Relaxed structures: P6/mmm NbAu2(10-10) on F-43m CuI(110)

8 cells of NbAu2(10-10) on 4 of CuI(110), with [1-21-6] along [1-1-2]; the film is strained by +2.1% and −2.5% in the plane and +0.5% along its normal. The learned potential PET-MAD placed the film on the substrate, for up to three pairs of terminations. DFT then relaxed up to 6 Å on each side of the interface, with the rest of the substrate held and the rest of the film rigid, and the same atoms of each slab alone.

The interface (48 Au, 36 Cu, 36 I and 24 Nb atoms), relaxed in r2SCAN+rVV10:
144
Lattice="4.2321 5.9851 0 -12.6964 5.9851 0 0 0 43.2" pbc="T T F"
I -2.132 1.431 6.672
I -10.597 7.417 6.672
I -6.365 7.417 6.672
I -2.132 7.417 6.672
Cu -0.018 0.667 7.863
Cu -8.482 6.653 7.863
Cu -4.25 6.653 7.863
Cu -0.018 6.653 7.863
Cu -2.094 2.717 8.854
Cu -10.559 8.703 8.854
Cu -6.327 8.703 8.854
Cu -2.095 8.703 8.854
I -8.451 4.346 8.986
I -4.219 4.346 8.986
I 0.013 4.346 8.986
I -8.451 10.332 8.986
Cu -8.458 5.941 10.988
Cu -4.226 5.941 10.988
Cu 0.006 5.941 10.988
Cu -8.458 11.926 10.988
I -2.112 1.448 11.11
I -10.576 7.434 11.11
I -6.344 7.434 11.11
I -2.112 7.434 11.11
Cu -6.348 2.993 13.184
Cu -2.116 2.993 13.184
Cu 2.116 2.993 13.184
I -8.464 4.489 13.184
I -4.232 4.489 13.184
I 0 4.489 13.184
Cu -6.348 8.978 13.184
I -8.464 10.474 13.184
Cu 0 0 15.3
I -2.116 1.496 15.3
Cu -8.464 5.985 15.3
Cu -4.232 5.985 15.3
Cu 0 5.985 15.3
I -10.58 7.481 15.3
I -6.348 7.481 15.3
I -2.116 7.481 15.3
Cu -6.348 2.993 17.416
Cu -2.116 2.993 17.416
Cu 2.116 2.993 17.416
I -8.464 4.489 17.416
I -4.232 4.489 17.416
I 0 4.489 17.416
Cu -6.348 8.978 17.416
I -8.464 10.474 17.416
Cu -4.241 6.313 19.212
Cu -8.383 6.152 19.351
I -10.601 7.449 19.465
I -2 7.518 19.543
I -2.128 1.451 19.609
Cu 0.033 5.899 19.592
I -6.356 7.62 19.577
Cu -8.494 11.884 19.646
Cu -6.304 3.465 21.25
I -4.053 4.671 21.331
Cu -10.342 9.182 21.326
I -8.592 4.487 21.372
I -0.004 4.18 21.621
I -8.277 10.492 21.859
Cu -2.237 2.89 22
I -6.394 7.233 23.501
I -10.234 7.444 23.489
I 1.694 6.787 23.56
Cu -4.708 9.216 23.627
Cu -3.342 4.477 23.788
I -1.886 8.631 23.78
Cu -0.926 4.059 24.16
Cu -7.892 10.623 24.57
Cu -9.632 5.186 24.733
Nb -8.704 7.872 25.948
Nb -6.027 8.681 25.917
Nb -4.918 4.144 26.004
Nb 0.274 5.71 26.004
Nb 2.974 6.429 26.01
Nb -11.367 7.086 26.012
Nb -3.456 9.391 26.027
Nb -2.361 4.936 26.097
Au 2.151 3.797 26.848
Au -0.475 3.037 26.898
Au -4.216 6.783 26.941
Au -6.842 6.014 26.978
Au -3.139 2.296 27.059
Au -1.55 7.51 27.109
Au -7.918 10.498 27.11
Au -9.474 5.293 27.228
Au 0.045 0.832 28.546
Au 1.655 5.988 28.524
Au -10.011 7.616 28.519
Au -7.355 8.239 28.523
Au -6.321 3.8 28.55
Au -3.687 4.554 28.559
Au -0.981 5.234 28.553
Au -4.711 8.962 28.552
Nb -1.814 2.657 29.817
Nb 0.846 3.412 29.829
Nb -8.156 5.664 29.838
Nb -5.513 6.399 29.839
Nb -2.857 7.141 29.833
Nb -0.221 7.887 29.823
Nb -9.205 10.141 29.828
Nb -6.564 10.888 29.835
Au 0.048 0.789 31.219
Au -6.3 3.781 31.219
Au -3.655 4.529 31.219
Au -1.01 5.278 31.219
Au 1.635 6.026 31.219
Au -10.003 7.522 31.219
Au -7.358 8.27 31.219
Au -4.713 9.018 31.219
Au -3.129 2.285 32.522
Au -0.484 3.034 32.522
Au 2.161 3.782 32.522
Au -9.477 5.278 32.522
Au -6.832 6.026 32.522
Au -4.187 6.774 32.522
Au -1.542 7.522 32.522
Au -7.891 10.515 32.522
Nb -4.977 4.162 33.91
Nb -2.332 4.91 33.91
Nb 0.313 5.658 33.91
Nb 2.958 6.406 33.91
Nb -11.326 7.154 33.91
Nb -8.681 7.902 33.91
Nb -6.035 8.651 33.91
Nb -3.39 9.399 33.91
Au -3.125 2.285 35.196
Au -0.48 3.034 35.196
Au 2.165 3.782 35.196
Au -9.473 5.278 35.196
Au -6.828 6.026 35.196
Au -4.183 6.774 35.196
Au -1.538 7.522 35.196
Au -7.886 10.515 35.196
Au 0.062 0.793 36.575
Au -6.286 3.786 36.575
Au -3.641 4.534 36.575
Au -0.996 5.282 36.575
Au 1.649 6.03 36.575
Au -9.989 7.526 36.575
Au -7.344 8.274 36.575
Au -4.699 9.023 36.575

The strained slab of P6/mmm NbAu2(10-10) alone (48 Au and 24 Nb atoms), relaxed in r2SCAN+rVV10:
72
Lattice="4.2321 5.9851 0 -12.6964 5.9851 0 0 0 24" pbc="T T F"
Nb -4.965 4.149 6.734
Nb -2.32 4.897 6.734
Nb 0.325 5.645 6.734
Nb 2.97 6.394 6.734
Nb -11.313 7.142 6.734
Nb -8.668 7.89 6.734
Nb -6.023 8.638 6.734
Nb -3.378 9.386 6.734
Au -3.114 2.279 7.623
Au -0.469 3.027 7.623
Au 2.176 3.775 7.623
Au -9.462 5.271 7.623
Au -6.817 6.02 7.623
Au -4.172 6.768 7.623
Au -1.527 7.516 7.623
Au -7.875 10.508 7.623
Au 0.06 0.782 9.198
Au -6.288 3.775 9.198
Au -3.643 4.523 9.198
Au -0.998 5.271 9.198
Au 1.647 6.019 9.198
Au -9.991 7.516 9.198
Au -7.346 8.264 9.198
Au -4.701 9.012 9.198
Nb -1.792 2.652 10.469
Nb 0.853 3.4 10.469
Nb -8.14 5.645 10.469
Nb -5.495 6.393 10.469
Nb -2.85 7.141 10.469
Nb -0.205 7.889 10.469
Nb -9.198 10.134 10.469
Nb -6.553 10.882 10.469
Au 0.061 0.782 11.873
Au -6.288 3.774 11.873
Au -3.642 4.522 11.873
Au -0.998 5.271 11.873
Au 1.648 6.019 11.873
Au -9.991 7.515 11.873
Au -7.346 8.263 11.873
Au -4.701 9.011 11.873
Au -3.117 2.278 13.175
Au -0.472 3.026 13.175
Au 2.173 3.775 13.175
Au -9.465 5.271 13.175
Au -6.82 6.019 13.175
Au -4.175 6.767 13.175
Au -1.53 7.515 13.175
Au -7.878 10.508 13.175
Nb -4.965 4.155 14.564
Nb -2.32 4.903 14.564
Nb 0.325 5.651 14.564
Nb 2.97 6.399 14.564
Nb -11.313 7.147 14.564
Nb -8.668 7.896 14.564
Nb -6.023 8.644 14.564
Nb -3.378 9.392 14.564
Au -3.113 2.278 15.849
Au -0.468 3.027 15.849
Au 2.178 3.775 15.849
Au -9.461 5.271 15.849
Au -6.816 6.019 15.849
Au -4.171 6.767 15.849
Au -1.526 7.515 15.849
Au -7.874 10.508 15.849
Au 0.074 0.786 17.228
Au -6.274 3.778 17.228
Au -3.629 4.527 17.228
Au -0.984 5.275 17.228
Au 1.661 6.023 17.228
Au -9.977 7.519 17.228
Au -7.332 8.267 17.228
Au -4.687 9.015 17.228

The interface (48 Au, 36 Cu, 36 I and 24 Nb atoms), relaxed in r2SCAN+rVV10:
144
Lattice="4.2321 5.9851 0 -12.6964 5.9851 0 0 0 43.2" pbc="T T F"
I -2.132 1.431 6.686
I -10.597 7.417 6.686
I -6.365 7.417 6.686
I -2.132 7.417 6.686
Cu -0.018 0.667 7.877
Cu -8.482 6.653 7.877
Cu -4.25 6.653 7.877
Cu -0.018 6.653 7.877
Cu -2.094 2.717 8.868
Cu -10.559 8.703 8.868
Cu -6.327 8.703 8.868
Cu -2.095 8.703 8.868
I -8.451 4.346 9
I -4.219 4.346 9
I 0.013 4.346 9
I -8.451 10.332 9
Cu -8.458 5.941 11.002
Cu -4.226 5.941 11.002
Cu 0.006 5.941 11.002
Cu -8.458 11.926 11.002
I -2.112 1.448 11.124
I -10.576 7.434 11.124
I -6.344 7.434 11.124
I -2.112 7.434 11.124
Cu -6.348 2.993 13.198
Cu -2.116 2.993 13.198
Cu 2.116 2.993 13.198
I -8.464 4.489 13.198
I -4.232 4.489 13.198
I 0 4.489 13.198
Cu -6.348 8.978 13.198
I -8.464 10.474 13.198
Cu 0 0 15.314
I -2.116 1.496 15.314
Cu -8.464 5.985 15.314
Cu -4.232 5.985 15.314
Cu 0 5.985 15.314
I -10.58 7.481 15.314
I -6.348 7.481 15.314
I -2.116 7.481 15.314
Cu -6.348 2.993 17.43
Cu -2.116 2.993 17.43
Cu 2.116 2.993 17.43
I -8.464 4.489 17.43
I -4.232 4.489 17.43
I 0 4.489 17.43
Cu -6.348 8.978 17.43
I -8.464 10.474 17.43
I -10.63 7.379 19.435
I -6.362 7.38 19.485
I -2.087 7.447 19.47
I -2.151 1.535 19.575
Cu -8.53 5.881 19.624
Cu 0.037 5.92 19.628
Cu 4.135 5.915 19.622
Cu -4.188 5.954 19.557
Cu -6.272 9.387 20.986
Cu -6.309 3.123 21.442
Cu -10.602 8.913 21.485
I -8.492 10.334 21.664
I -0.006 4.381 21.759
I -8.431 4.524 21.803
I -4.289 4.643 21.76
Cu -2.268 3.102 21.853
I -1.843 7.233 23.221
I -2.056 1.047 23.338
I -10.869 7.2 23.378
I -6.326 7.434 24.551
Au -2.554 3.569 24.664
Cu 0.205 4.432 24.712
Cu -3.373 8.369 24.825
Cu -9.042 7.056 25.061
Au -5.669 4.392 25.323
Au -9.754 9.727 25.273
Au -6.992 10.013 25.657
Au 0.565 2.123 25.784
Au -8.455 4.578 25.793
Au -3.28 5.918 25.797
Au -0.455 6.678 25.786
Cu -2.052 1.286 25.882
Nb -1.279 4.098 27.129
Nb -4.925 7.931 27.14
Nb -3.914 3.345 27.188
Nb 1.309 4.829 27.18
Nb -7.708 7.048 27.246
Nb -2.345 8.6 27.225
Nb -8.74 11.503 27.194
Nb -10.328 6.228 27.257
Au -5.785 5.245 28.216
Au -9.525 8.912 28.29
Au -2.103 1.442 28.388
Au -6.879 9.64 28.429
Au 0.533 2.184 28.456
Au -8.434 4.458 28.525
Au -3.157 5.944 28.485
Au -0.524 6.731 28.49
Au -5.273 3.039 29.802
Au -2.609 3.678 29.807
Au 0.016 4.446 29.814
Au 2.659 5.158 29.798
Au -11.634 5.921 29.826
Au -8.985 6.737 29.827
Au -6.306 7.395 29.805
Au -3.677 8.185 29.833
Nb -0.774 1.827 31.162
Nb -7.123 4.82 31.162
Nb -4.478 5.568 31.162
Nb -1.832 6.316 31.162
Nb 0.813 7.064 31.162
Nb -10.826 8.561 31.162
Nb -8.181 9.309 31.162
Nb -5.536 10.057 31.162
Au -5.271 2.946 32.495
Au -2.626 3.695 32.495
Au 0.019 4.443 32.495
Au 2.664 5.191 32.495
Au -11.619 5.939 32.495
Au -8.974 6.687 32.495
Au -6.329 7.435 32.495
Au -3.684 8.184 32.495
Au -2.087 1.452 33.83
Au 0.558 2.2 33.83
Au -8.435 4.445 33.83
Au -5.79 5.193 33.83
Au -3.145 5.941 33.83
Au -0.5 6.689 33.83
Au -9.493 8.934 33.83
Au -6.848 9.682 33.83
Nb -3.947 3.32 35.163
Nb -1.302 4.068 35.163
Nb 1.343 4.816 35.163
Nb -10.295 6.313 35.163
Nb -7.65 7.061 35.163
Nb -5.005 7.809 35.163
Nb -2.36 8.557 35.163
Nb -8.708 11.55 35.163
Au -2.093 1.444 36.548
Au 0.552 2.192 36.548
Au -8.441 4.436 36.548
Au -5.796 5.185 36.548
Au -3.151 5.933 36.548
Au -0.506 6.681 36.548
Au -9.499 8.925 36.548
Au -6.854 9.673 36.548

The strained slab of P6/mmm NbAu2(10-10) alone (48 Au and 24 Nb atoms), relaxed in r2SCAN+rVV10:
72
Lattice="4.2321 5.9851 0 -12.6964 5.9851 0 0 0 24" pbc="T T F"
Au -2.101 1.373 6.585
Au 0.543 2.126 6.585
Au -8.45 4.368 6.584
Au -5.805 5.117 6.586
Au -3.159 5.86 6.585
Au -0.514 6.611 6.585
Au -9.507 8.857 6.585
Au -6.863 9.606 6.585
Nb -3.955 3.249 8.005
Nb -1.305 4 8.005
Nb 1.338 4.747 8.005
Nb -10.302 6.244 8.005
Nb -7.653 6.993 8.005
Nb -5.012 7.74 8.005
Nb -2.361 8.49 8.004
Nb -8.712 11.481 8.005
Au -2.1 1.383 9.304
Au 0.545 2.131 9.305
Au -8.448 4.376 9.304
Au -5.802 5.124 9.305
Au -3.158 5.872 9.304
Au -0.512 6.62 9.305
Au -9.506 8.864 9.304
Au -6.861 9.612 9.305
Au -5.275 2.879 10.661
Au -2.63 3.627 10.661
Au 0.015 4.375 10.661
Au 2.66 5.123 10.661
Au -11.623 5.871 10.661
Au -8.978 6.62 10.66
Au -6.333 7.367 10.661
Au -3.688 8.116 10.66
Nb -0.779 1.757 12.006
Nb -7.127 4.749 12.006
Nb -4.482 5.497 12.006
Nb -1.837 6.245 12.006
Nb 0.808 6.994 12.006
Nb -10.83 8.49 12.006
Nb -8.185 9.238 12.006
Nb -5.54 9.986 12.006
Au -5.275 2.876 13.339
Au -2.63 3.624 13.339
Au 0.015 4.372 13.339
Au 2.66 5.12 13.339
Au -11.624 5.868 13.339
Au -8.979 6.616 13.339
Au -6.333 7.364 13.339
Au -3.688 8.113 13.339
Au -2.091 1.381 14.673
Au 0.554 2.13 14.673
Au -8.439 4.374 14.673
Au -5.795 5.122 14.673
Au -3.149 5.87 14.673
Au -0.504 6.619 14.673
Au -9.498 8.863 14.673
Au -6.852 9.611 14.673
Nb -3.952 3.249 16.007
Nb -1.306 3.998 16.007
Nb 1.339 4.746 16.007
Nb -10.3 6.242 16.007
Nb -7.655 6.99 16.007
Nb -5.01 7.738 16.007
Nb -2.364 8.486 16.007
Nb -8.713 11.479 16.007
Au -2.098 1.373 17.392
Au 0.548 2.121 17.392
Au -8.446 4.366 17.392
Au -5.801 5.114 17.392
Au -3.155 5.862 17.392
Au -0.51 6.61 17.392
Au -9.504 8.854 17.392
Au -6.859 9.603 17.392

The interface (48 Au, 36 Cu, 36 I and 24 Nb atoms), relaxed in r2SCAN+rVV10:
144
Lattice="4.2321 5.9851 0 -12.6964 5.9851 0 0 0 43.2" pbc="T T F"
I -2.132 1.431 6.702
I -10.597 7.417 6.702
I -6.365 7.417 6.702
I -2.132 7.417 6.702
Cu -0.018 0.667 7.893
Cu -8.482 6.653 7.893
Cu -4.25 6.653 7.893
Cu -0.018 6.653 7.893
Cu -2.094 2.717 8.884
Cu -10.559 8.703 8.884
Cu -6.327 8.703 8.884
Cu -2.095 8.703 8.884
I -8.451 4.346 9.017
I -4.219 4.346 9.017
I 0.013 4.346 9.017
I -8.451 10.332 9.017
Cu -8.458 5.941 11.018
Cu -4.226 5.941 11.018
Cu 0.006 5.941 11.018
Cu -8.458 11.926 11.018
I -2.112 1.448 11.14
I -10.576 7.434 11.14
I -6.344 7.434 11.14
I -2.112 7.434 11.14
Cu -6.348 2.993 13.214
Cu -2.116 2.993 13.214
Cu 2.116 2.993 13.214
I -8.464 4.489 13.214
I -4.232 4.489 13.214
I 0 4.489 13.214
Cu -6.348 8.978 13.214
I -8.464 10.474 13.214
Cu 0 0 15.33
I -2.116 1.496 15.33
Cu -8.464 5.985 15.33
Cu -4.232 5.985 15.33
Cu 0 5.985 15.33
I -10.58 7.481 15.33
I -6.348 7.481 15.33
I -2.116 7.481 15.33
Cu -6.348 2.993 17.446
Cu -2.116 2.993 17.446
Cu 2.116 2.993 17.446
I -8.464 4.489 17.446
I -4.232 4.489 17.446
I 0 4.489 17.446
Cu -6.348 8.978 17.446
I -8.464 10.474 17.446
I -2.121 1.467 19.533
I -10.577 7.422 19.48
I -2.138 7.432 19.493
Cu -8.446 5.943 19.613
Cu -4.26 5.91 19.631
Cu -0.001 5.934 19.617
I -6.35 7.471 19.555
Cu -8.484 11.912 19.616
Cu 2.141 3.252 21.263
Cu -6.327 3.143 21.405
Cu -2.09 3.006 21.594
Cu -6.464 9.046 21.611
I -8.503 4.479 21.773
I -4.207 4.474 21.754
I -0.002 4.521 21.755
I -8.475 10.584 21.803
I -2.097 7.341 23.419
I -10.601 7.563 23.399
I -6.234 7.325 23.553
I -2.097 1.605 23.785
Cu -8.523 6.042 23.885
Cu -0.24 6.748 25.147
Cu 0.373 2.119 25.195
Cu -3.209 5.815 25.22
Au -1.191 4.14 25.877
Au -3.799 3.313 25.989
Au 1.425 4.809 25.987
Au -10.237 6.29 25.96
Au -2.224 8.548 25.998
Au -7.596 7.058 26.098
Au -4.888 7.805 26.082
Au -8.664 11.598 26.078
Au -7.155 4.735 27.399
Au -4.513 5.495 27.43
Au -1.839 6.263 27.432
Au -10.833 8.539 27.402
Au -8.206 9.314 27.417
Au -5.573 10.049 27.402
Au -0.808 1.9 27.453
Au 0.804 7.04 27.463
Nb -8.959 6.671 28.636
Nb -5.285 2.928 28.684
Nb -2.636 3.683 28.733
Nb 0.028 4.438 28.671
Nb 2.678 5.173 28.698
Nb -11.598 5.949 28.681
Nb -6.313 7.441 28.697
Nb -3.689 8.171 28.663
Au -0.757 1.815 30.113
Au -7.129 4.812 30.09
Au -4.487 5.557 30.1
Au -1.831 6.309 30.099
Au 0.819 7.054 30.121
Au -10.808 8.55 30.088
Au -8.167 9.298 30.106
Au -5.529 10.049 30.092
Au -3.94 3.315 31.427
Au -1.295 4.063 31.427
Au 1.35 4.811 31.427
Au -10.288 6.307 31.427
Au -7.643 7.055 31.427
Au -4.998 7.804 31.427
Au -2.353 8.552 31.427
Au -8.701 11.544 31.427
Nb -2.088 1.446 32.76
Nb 0.557 2.194 32.76
Nb -8.436 4.439 32.76
Nb -5.791 5.187 32.76
Nb -3.146 5.935 32.76
Nb -0.501 6.683 32.76
Nb -9.494 8.928 32.76
Nb -6.849 9.676 32.76
Au -3.935 3.32 34.08
Au -1.29 4.068 34.08
Au 1.355 4.816 34.08
Au -10.283 6.313 34.08
Au -7.638 7.061 34.08
Au -4.993 7.809 34.08
Au -2.348 8.557 34.08
Au -8.696 11.55 34.08
Au -0.765 1.824 35.712
Au -7.113 4.817 35.712
Au -4.468 5.565 35.712
Au -1.823 6.313 35.712
Au 0.822 7.061 35.712
Au -10.816 8.558 35.712
Au -8.171 9.306 35.712
Au -5.526 10.054 35.712
Nb -5.26 2.947 36.521
Nb -2.615 3.695 36.521
Nb 0.03 4.444 36.521
Nb 2.675 5.192 36.521
Nb -11.608 5.94 36.521
Nb -8.963 6.688 36.521
Nb -6.318 7.436 36.521
Nb -3.673 8.184 36.521

The strained slab of P6/mmm NbAu2(10-10) alone (48 Au and 24 Nb atoms), relaxed in r2SCAN+rVV10:
72
Lattice="4.2321 5.9851 0 -12.6964 5.9851 0 0 0 24" pbc="T T F"
Au -5.281 2.934 6.803
Au -2.636 3.683 6.803
Au 0.009 4.431 6.803
Au 2.654 5.179 6.803
Au -11.63 5.927 6.803
Au -8.984 6.675 6.803
Au -6.339 7.423 6.803
Au -3.694 8.171 6.803
Au -0.782 1.815 7.973
Au -7.13 4.807 7.973
Au -4.485 5.556 7.973
Au -1.84 6.304 7.973
Au 0.805 7.052 7.973
Au -10.833 8.548 7.973
Au -8.188 9.296 7.973
Au -5.543 10.045 7.973
Nb -5.277 2.942 9.456
Nb -2.632 3.69 9.456
Nb 0.013 4.438 9.456
Nb 2.658 5.186 9.456
Nb -11.625 5.935 9.456
Nb -8.98 6.682 9.456
Nb -6.335 7.431 9.456
Nb -3.69 8.179 9.456
Au -0.78 1.82 10.726
Au -7.129 4.812 10.726
Au -4.484 5.56 10.726
Au -1.838 6.309 10.726
Au 0.806 7.057 10.726
Au -10.832 8.553 10.726
Au -8.187 9.301 10.726
Au -5.542 10.049 10.726
Au -3.955 3.316 12.102
Au -1.31 4.064 12.102
Au 1.335 4.812 12.102
Au -10.303 6.308 12.102
Au -7.658 7.056 12.102
Au -5.013 7.804 12.102
Au -2.368 8.553 12.102
Au -8.716 11.545 12.102
Nb -2.104 1.447 13.435
Nb 0.541 2.195 13.435
Nb -8.452 4.44 13.435
Nb -5.807 5.188 13.435
Nb -3.162 5.936 13.435
Nb -0.517 6.684 13.435
Nb -9.51 8.928 13.435
Nb -6.865 9.677 13.435
Au -3.951 3.321 14.756
Au -1.306 4.069 14.756
Au 1.34 4.817 14.756
Au -10.299 6.314 14.756
Au -7.654 7.062 14.756
Au -5.009 7.81 14.756
Au -2.364 8.558 14.756
Au -8.712 11.551 14.756
Au -0.78 1.825 16.388
Au -7.128 4.818 16.388
Au -4.483 5.566 16.388
Au -1.838 6.314 16.388
Au 0.807 7.062 16.388
Au -10.832 8.559 16.388
Au -8.187 9.307 16.388
Au -5.541 10.055 16.388
Nb -5.275 2.948 17.197
Nb -2.63 3.696 17.197
Nb 0.015 4.444 17.197
Nb 2.66 5.192 17.197
Nb -11.624 5.941 17.197
Nb -8.979 6.689 17.197
Nb -6.333 7.437 17.197
Nb -3.688 8.185 17.197
